Relaxed crystal structures

Sc5SbSe4 (C2/m), relaxed in r2SCAN:
{"group": "C2/m", "cell": {"a": 13.003, "b": 3.922, "c": 9.61, "beta": 119.4}, "sites": [["Sb", "2a", 0, 0, 0], ["Se", "4i", 0.2023, 0, 0.7958], ["Se", "4i", 0.4025, 0, 0.6005], ["Sc", "2c", 0, 0, 0.5], ["Sc", "4i", 0.2049, 0, 0.3108], ["Sc", "4i", 0.3956, 0, 0.1086]]}

Sc5Bi4Se (C2/m), relaxed in r2SCAN:
{"group": "C2/m", "cell": {"a": 13.869, "b": 4.169, "c": 10.24, "beta": 119.62}, "sites": [["Se", "2a", 0, 0, 0], ["Bi", "4i", 0.1981, 0, 0.8055], ["Bi", "4i", 0.396, 0, 0.597], ["Sc", "2c", 0, 0, 0.5], ["Sc", "4i", 0.1938, 0, 0.2858], ["Sc", "4i", 0.4081, 0, 0.0967]]}

KSc3Se4 (P63/mmc), relaxed in r2SCAN:
{"group": "P6_3/mmc", "cell": {"a": 3.925, "c": 27.687}, "sites": [["K", "2c", "1/3", "2/3", 0.25], ["Sc", "2a", 0, 0, 0], ["Sc", "4f", "1/3", "2/3", 0.6131], ["Se", "4e", 0, 0, 0.1665], ["Se", "4f", "1/3", "2/3", 0.0561]]}

KSc3Se4 (R-3m), relaxed in r2SCAN:
{"group": "R-3m", "cell": {"a": 3.928, "c": 41.469}, "sites": [["Sc", "3a", 0, 0, 0], ["K", "3b", 0, 0, 0.5], ["Sc", "6c", 0, 0, 0.2579], ["Se", "6c", 0, 0, 0.1111], ["Se", "6c", 0, 0, 0.3708]]}
